Relaxed structures from a DFT study of the etch step (*Si)(*SiH)2SiH + CF2(g) → (*Si)(*SiH)SiH-CF2-*SiH (CF2 inserting into the Si-Si chain bond) on Si(110), with one H on each top Si atom

They can include metastable forms, forms that only their symmetry keeps from distorting, and reference structures, such as a clean host or a free molecule. Many lattices were held, and may come from another functional. Learned potentials proposed many of the starting structures, and made any amorphous part.

A slab (1 C, 2 F, 24 H and 60 Si atoms), relaxed in r2SCAN+rVV10 with the first 24 atoms held:
87
Lattice="11.531 0 0 0 10.8715 0 0 0 25" pbc="T T F"
H 0 0.874 6
H 3.844 0.874 6
H 7.687 0.874 6
H 1.922 3.203 6
H 5.766 3.203 6
H 9.609 3.203 6
H 0 6.309 6
H 3.844 6.309 6
H 7.687 6.309 6
H 1.922 8.639 6
H 5.766 8.639 6
H 9.609 8.639 6
Si 0 0 7.214
Si 3.844 0 7.214
Si 7.687 0 7.214
Si 1.922 4.077 7.214
Si 5.766 4.077 7.214
Si 9.609 4.077 7.214
Si 0 5.436 7.214
Si 3.844 5.436 7.214
Si 7.687 5.436 7.214
Si 1.922 9.513 7.214
Si 5.766 9.513 7.214
Si 9.609 9.513 7.214
Si 0 1.359 9.126
Si 3.844 1.36 9.126
Si 7.687 1.359 9.127
Si 1.922 2.717 9.127
Si 5.765 2.717 9.125
Si 9.61 2.716 9.127
Si 0 6.796 9.127
Si 3.844 6.796 9.126
Si 7.687 6.797 9.123
Si 1.922 8.154 9.128
Si 5.765 8.154 9.127
Si 9.61 8.154 9.127
Si 0.001 0 11.043
Si 3.845 0.003 11.046
Si 7.686 0.002 11.046
Si 1.923 4.076 11.044
Si 5.765 4.076 11.042
Si 9.61 4.076 11.044
Si 0.001 5.434 11.044
Si 3.844 5.435 11.042
Si 7.687 5.433 11.035
Si 1.924 9.514 11.046
Si 5.765 9.514 11.044
Si 9.609 9.515 11.044
Si 7.687 6.796 12.948
Si 0.002 1.359 12.961
Si 3.85 1.364 12.965
Si 7.683 1.363 12.964
Si 1.924 2.717 12.963
Si 5.767 2.732 12.97
Si 9.61 2.715 12.961
Si 0.001 6.795 12.961
Si 3.844 6.79 12.963
Si 1.924 8.152 12.962
Si 5.764 8.152 12.96
Si 9.61 8.152 12.96
Si 1.923 4.085 14.871
Si 5.765 4.093 14.893
Si 9.613 4.085 14.868
Si 0.002 5.427 14.869
Si 3.842 5.432 14.88
Si 7.693 5.427 14.853
Si 1.924 9.521 14.87
Si 5.767 9.518 14.87
Si 9.609 9.52 14.867
Si 0.001 10.861 14.867
Si 3.846 10.862 14.87
Si 7.687 10.861 14.869
H 7.734 6.341 16.039
H -0.001 0.86 16.082
H 3.847 0.859 16.087
H 7.689 0.856 16.086
H 1.914 3.209 16.082
H 5.779 3.191 16.08
H 9.605 3.218 16.085
H 3.821 6.321 16.079
H 11.529 6.298 16.084
H 5.768 8.644 16.083
H 9.609 8.65 16.083
H 1.923 8.651 16.085
C 6.263 5.632 18.014
F 6.256 6.855 18.474
F 7.277 5.059 18.612

A slab (1 C, 2 F, 24 H and 60 Si atoms), relaxed in r2SCAN+rVV10 with the first 24 atoms held:
87
Lattice="11.531 0 0 0 10.8715 0 0 0 25" pbc="T T F"
H 0 0.874 6
H 3.844 0.874 6
H 7.687 0.874 6
H 1.922 3.203 6
H 5.766 3.203 6
H 9.609 3.203 6
H 0 6.309 6
H 3.844 6.309 6
H 7.687 6.309 6
H 1.922 8.639 6
H 5.766 8.639 6
H 9.609 8.639 6
Si 0 0 7.214
Si 3.844 0 7.214
Si 7.687 0 7.214
Si 1.922 4.077 7.214
Si 5.766 4.077 7.214
Si 9.609 4.077 7.214
Si 0 5.436 7.214
Si 3.844 5.436 7.214
Si 7.687 5.436 7.214
Si 1.922 9.513 7.214
Si 5.766 9.513 7.214
Si 9.609 9.513 7.214
Si 3.85 1.361 9.128
Si 7.683 1.361 9.127
Si 11.527 1.363 9.12
Si 1.923 2.714 9.122
Si 5.767 2.725 9.14
Si 9.604 2.717 9.12
Si 3.849 6.796 9.12
Si 7.685 6.788 9.141
Si 11.529 6.798 9.12
Si 1.925 8.15 9.12
Si 5.77 8.153 9.127
Si 9.603 8.152 9.129
Si 7.682 0.008 11.048
Si 1.924 4.079 11.031
Si 9.609 4.077 11.032
Si 3.844 5.437 11.033
Si 11.529 5.434 11.029
Si 1.925 9.523 11.023
Si 5.774 9.505 11.049
Si 9.6 9.514 11.045
Si 3.853 10.868 11.044
Si 11.528 10.863 11.024
Si 5.765 4.081 11.071
Si 7.688 5.433 11.075
Si 0.012 1.35 12.93
Si 1.93 2.704 12.933
Si 9.622 2.7 12.928
Si 3.833 6.816 12.927
Si 11.527 6.813 12.927
Si 1.911 8.168 12.929
Si 3.854 1.347 12.968
Si 7.688 1.36 12.978
Si 5.774 2.729 13.003
Si 7.677 6.777 13.015
Si 5.766 8.153 12.978
Si 9.598 8.162 12.971
Si 0.014 0.009 14.848
Si 9.73 4.042 14.825
Si 1.895 4.083 14.816
Si 0.036 5.44 14.811
Si 3.738 5.476 14.826
Si 1.909 9.506 14.849
Si 5.767 9.517 14.888
Si 9.625 9.55 14.872
Si 3.831 10.835 14.874
Si 7.687 10.867 14.887
Si 5.364 3.844 15.043
Si 8.081 5.65 15.057
H 4.827 2.806 15.965
H 9.8 3.19 16.044
H 0.014 6.279 16.047
H 3.691 6.325 16.049
H 8.593 6.69 15.993
H 3.787 0.799 16.108
H 0.03 0.887 16.056
H 7.68 0.88 16.091
H 1.91 3.246 16.053
C 6.733 4.717 16.056
H 1.891 8.627 16.056
H 5.775 8.632 16.092
H 9.667 8.714 16.107
F 7.373 3.784 16.871
F 6.118 5.591 16.95

A slab (1 C, 2 F, 24 H and 60 Si atoms), relaxed in r2SCAN+rVV10 with the first 24 atoms held:
87
Lattice="11.531 0 0 0 10.8715 0 0 0 25" pbc="T T F"
H 0 0.874 6
H 3.844 0.874 6
H 7.687 0.874 6
H 1.922 3.203 6
H 5.766 3.203 6
H 9.609 3.203 6
H 0 6.309 6
H 3.844 6.309 6
H 7.687 6.309 6
H 1.922 8.639 6
H 5.766 8.639 6
H 9.609 8.639 6
Si 0 0 7.214
Si 3.844 0 7.214
Si 7.687 0 7.214
Si 1.922 4.077 7.214
Si 5.766 4.077 7.214
Si 9.609 4.077 7.214
Si 0 5.436 7.214
Si 3.844 5.436 7.214
Si 7.687 5.436 7.214
Si 1.922 9.513 7.214
Si 5.766 9.513 7.214
Si 9.609 9.513 7.214
Si 0 1.359 9.126
Si 3.843 1.36 9.126
Si 7.687 1.359 9.127
Si 1.921 2.717 9.127
Si 5.765 2.717 9.126
Si 9.609 2.717 9.127
Si 0 6.796 9.127
Si 3.843 6.796 9.125
Si 7.687 6.797 9.124
Si 1.922 8.154 9.128
Si 5.765 8.154 9.127
Si 9.609 8.154 9.128
Si 0 0 11.044
Si 3.844 0.002 11.046
Si 7.685 0.002 11.046
Si 1.921 4.076 11.044
Si 5.764 4.078 11.042
Si 9.609 4.077 11.044
Si -0.001 5.435 11.044
Si 3.842 5.435 11.041
Si 7.686 5.434 11.037
Si 1.922 9.514 11.045
Si 5.764 9.514 11.044
Si 9.608 9.515 11.045
Si 7.684 6.797 12.949
Si 0 1.359 12.961
Si 3.847 1.364 12.964
Si 7.682 1.363 12.964
Si 1.921 2.717 12.964
Si 5.765 2.731 12.967
Si 9.608 2.715 12.962
Si -0.001 6.795 12.961
Si 3.842 6.791 12.96
Si 1.922 8.152 12.962
Si 5.761 8.153 12.96
Si 9.608 8.153 12.961
Si 1.922 4.086 14.871
Si 5.76 4.095 14.886
Si 9.611 4.085 14.869
Si 0 5.427 14.869
Si 3.838 5.435 14.878
Si 7.69 5.427 14.854
Si 1.922 9.52 14.869
Si 5.765 9.518 14.87
Si 9.607 9.521 14.869
Si -0.001 10.861 14.868
Si 3.844 10.862 14.87
Si 7.685 10.862 14.87
H 7.723 6.332 16.046
H 3.845 0.86 16.086
H 7.685 0.86 16.086
H 11.529 0.861 16.082
H 1.918 3.215 16.085
H 5.773 3.197 16.078
H 9.601 3.219 16.087
H 3.817 6.325 16.076
H 11.528 6.299 16.083
H 5.766 8.643 16.083
H 1.922 8.651 16.085
H 9.606 8.65 16.084
C 6.245 5.535 18.033
F 7.172 4.716 18.463
F 6.519 6.675 18.61

A slab (1 C, 2 F, 24 H and 60 Si atoms), relaxed in r2SCAN+rVV10 with the first 24 atoms held:
87
Lattice="11.531 0 0 0 10.8715 0 0 0 25" pbc="T T F"
H 0 0.874 6
H 3.844 0.874 6
H 7.687 0.874 6
H 1.922 3.203 6
H 5.766 3.203 6
H 9.609 3.203 6
H 0 6.309 6
H 3.844 6.309 6
H 7.687 6.309 6
H 1.922 8.639 6
H 5.766 8.639 6
H 9.609 8.639 6
Si 0 0 7.214
Si 3.844 0 7.214
Si 7.687 0 7.214
Si 1.922 4.077 7.214
Si 5.766 4.077 7.214
Si 9.609 4.077 7.214
Si 0 5.436 7.214
Si 3.844 5.436 7.214
Si 7.687 5.436 7.214
Si 1.922 9.513 7.214
Si 5.766 9.513 7.214
Si 9.609 9.513 7.214
Si 0 1.359 9.126
Si 3.844 1.36 9.127
Si 7.687 1.36 9.127
Si 1.922 2.717 9.127
Si 5.765 2.717 9.127
Si 9.61 2.717 9.127
Si 0 6.796 9.127
Si 3.843 6.796 9.126
Si 7.687 6.797 9.124
Si 1.922 8.154 9.127
Si 5.765 8.154 9.126
Si 9.609 8.154 9.127
Si 0 -0.001 11.043
Si 3.844 0.002 11.045
Si 7.686 0.001 11.045
Si 1.922 4.076 11.045
Si 5.764 4.077 11.044
Si 9.609 4.076 11.044
Si 0 5.435 11.044
Si 3.843 5.435 11.042
Si 7.687 5.433 11.037
Si 1.923 9.514 11.045
Si 5.765 9.514 11.043
Si 9.608 9.515 11.044
Si 7.686 6.798 12.948
Si 0.001 1.358 12.961
Si 3.847 1.362 12.965
Si 7.683 1.362 12.964
Si 1.922 2.717 12.963
Si 5.765 2.728 12.969
Si 9.609 2.714 12.961
Si 0 6.795 12.961
Si 3.842 6.791 12.961
Si 1.922 8.152 12.962
Si 5.762 8.153 12.96
Si 9.609 8.153 12.961
Si 1.923 4.086 14.87
Si 5.763 4.097 14.886
Si 9.613 4.084 14.867
Si 0.002 5.427 14.869
Si 3.839 5.435 14.878
Si 7.693 5.426 14.85
Si 1.922 9.52 14.87
Si 5.765 9.517 14.871
Si 9.607 9.521 14.869
Si -0.001 10.86 14.868
Si 3.844 10.861 14.871
Si 7.685 10.861 14.87
H 7.729 6.331 16.042
H 3.845 0.859 16.086
H 7.686 0.86 16.086
H 11.529 0.861 16.082
H 1.917 3.213 16.084
H 5.774 3.208 16.086
H 9.603 3.218 16.086
H 3.82 6.321 16.078
H 11.528 6.298 16.083
H 1.921 8.649 16.085
H 5.767 8.641 16.083
H 9.607 8.649 16.084
C 6.374 5.609 18.076
F 7.217 4.679 18.45
F 6.796 6.692 18.674

A slab (1 C, 2 F, 24 H and 60 Si atoms), relaxed in r2SCAN+rVV10 with the first 24 atoms held:
87
Lattice="11.531 0 0 0 10.8715 0 0 0 25" pbc="T T F"
H 0 0.874 6
H 3.844 0.874 6
H 7.687 0.874 6
H 1.922 3.203 6
H 5.766 3.203 6
H 9.609 3.203 6
H 0 6.309 6
H 3.844 6.309 6
H 7.687 6.309 6
H 1.922 8.639 6
H 5.766 8.639 6
H 9.609 8.639 6
Si 0 0 7.214
Si 3.844 0 7.214
Si 7.687 0 7.214
Si 1.922 4.077 7.214
Si 5.766 4.077 7.214
Si 9.609 4.077 7.214
Si 0 5.436 7.214
Si 3.844 5.436 7.214
Si 7.687 5.436 7.214
Si 1.922 9.513 7.214
Si 5.766 9.513 7.214
Si 9.609 9.513 7.214
Si 3.85 1.361 9.128
Si 7.683 1.36 9.127
Si 11.527 1.363 9.12
Si 1.923 2.714 9.121
Si 5.767 2.725 9.14
Si 9.604 2.717 9.12
Si 3.849 6.797 9.119
Si 7.685 6.789 9.141
Si 11.53 6.799 9.12
Si 1.925 8.15 9.12
Si 5.77 8.153 9.127
Si 9.603 8.153 9.129
Si 7.68 0.008 11.048
Si 1.923 4.079 11.03
Si 9.608 4.076 11.032
Si 3.843 5.436 11.031
Si 11.528 5.434 11.03
Si 1.924 9.523 11.024
Si 5.772 9.505 11.049
Si 9.599 9.515 11.045
Si 3.853 10.869 11.044
Si 11.528 10.862 11.024
Si 5.764 4.081 11.074
Si 7.687 5.433 11.074
Si 0.011 1.349 12.93
Si 1.928 2.703 12.931
Si 9.62 2.698 12.928
Si 3.831 6.815 12.926
Si 11.524 6.811 12.93
Si 1.91 8.165 12.93
Si 3.854 1.349 12.969
Si 7.687 1.359 12.978
Si 5.774 2.731 13.009
Si 7.677 6.781 13.011
Si 5.765 8.153 12.978
Si 9.598 8.163 12.97
Si 0.014 0.008 14.848
Si 9.719 4.04 14.825
Si 1.89 4.08 14.815
Si 0.029 5.434 14.813
Si 3.731 5.475 14.825
Si 1.909 9.504 14.849
Si 5.767 9.516 14.889
Si 9.624 9.549 14.873
Si 3.83 10.834 14.873
Si 7.687 10.867 14.888
Si 5.364 3.851 15.05
Si 8.08 5.659 15.054
H 4.834 2.813 15.978
H 9.78 3.188 16.045
H 0.01 6.274 16.048
H 3.677 6.327 16.046
H 8.603 6.697 15.985
H 3.786 0.798 16.107
H 0.031 0.886 16.056
H 7.68 0.88 16.092
H 1.909 3.241 16.051
C 6.723 4.749 16.059
H 1.892 8.626 16.057
H 5.774 8.631 16.092
H 9.667 8.714 16.107
F 7.356 3.841 16.908
F 6.098 5.646 16.922

A slab (1 C, 2 F, 24 H and 60 Si atoms), relaxed in r2SCAN+rVV10 with the first 24 atoms held:
87
Lattice="11.531 0 0 0 10.8715 0 0 0 25" pbc="T T F"
H 0 0.874 6
H 3.844 0.874 6
H 7.687 0.874 6
H 1.922 3.203 6
H 5.766 3.203 6
H 9.609 3.203 6
H 0 6.31 6
H 3.844 6.31 6
H 7.687 6.31 6
H 1.922 8.639 6
H 5.766 8.639 6
H 9.609 8.639 6
Si 0 0 7.214
Si 3.844 0 7.214
Si 7.687 0 7.214
Si 1.922 4.077 7.214
Si 5.766 4.077 7.214
Si 9.609 4.077 7.214
Si 0 5.436 7.214
Si 3.844 5.436 7.214
Si 7.687 5.436 7.214
Si 1.922 9.513 7.214
Si 5.766 9.513 7.214
Si 9.609 9.513 7.214
Si 0.004 1.363 9.12
Si 3.848 1.361 9.127
Si 7.681 1.361 9.129
Si 1.927 2.717 9.12
Si 5.764 2.725 9.141
Si 9.608 2.714 9.122
Si 0.002 6.799 9.121
Si 3.846 6.789 9.141
Si 7.682 6.797 9.12
Si 1.928 8.153 9.129
Si 5.762 8.153 9.127
Si 9.606 8.151 9.121
Si 3.851 0.009 11.049
Si 1.922 4.077 11.033
Si 9.608 4.079 11.031
Si 0.002 5.435 11.03
Si 7.687 5.437 11.032
Si 1.932 9.516 11.045
Si 5.758 9.506 11.048
Si 9.607 9.523 11.025
Si 0.003 10.863 11.024
Si 7.678 10.87 11.045
Si 5.766 4.081 11.075
Si 3.843 5.433 11.074
Si 11.519 1.35 12.93
Si 1.91 2.699 12.928
Si 9.602 2.703 12.931
Si 0.006 6.811 12.931
Si 7.699 6.815 12.927
Si 9.621 8.166 12.932
Si 3.843 1.36 12.979
Si 7.675 1.351 12.97
Si 5.755 2.734 13.013
Si 3.853 6.782 13.01
Si 1.932 8.164 12.969
Si 5.766 8.155 12.977
Si 11.517 0.009 14.849
Si 1.811 4.041 14.825
Si 9.638 4.08 14.815
Si 11.5 5.434 14.815
Si 7.798 5.476 14.826
Si 1.906 9.55 14.872
Si 5.764 9.518 14.888
Si 9.622 9.506 14.85
Si 7.7 10.836 14.875
Si 3.844 10.867 14.888
Si 6.162 3.854 15.055
Si 3.448 5.663 15.053
H 6.688 2.816 15.984
H 1.754 3.19 16.046
H 7.857 6.327 16.047
H 2.919 6.701 15.981
H 7.744 0.8 16.109
H 3.85 0.88 16.092
H 11.502 0.888 16.057
H 9.619 3.241 16.05
C 4.805 4.76 16.063
H 11.518 6.274 16.05
H 5.757 8.632 16.092
H 9.64 8.628 16.058
H 1.863 8.715 16.106
F 4.176 3.859 16.921
F 5.434 5.664 16.917
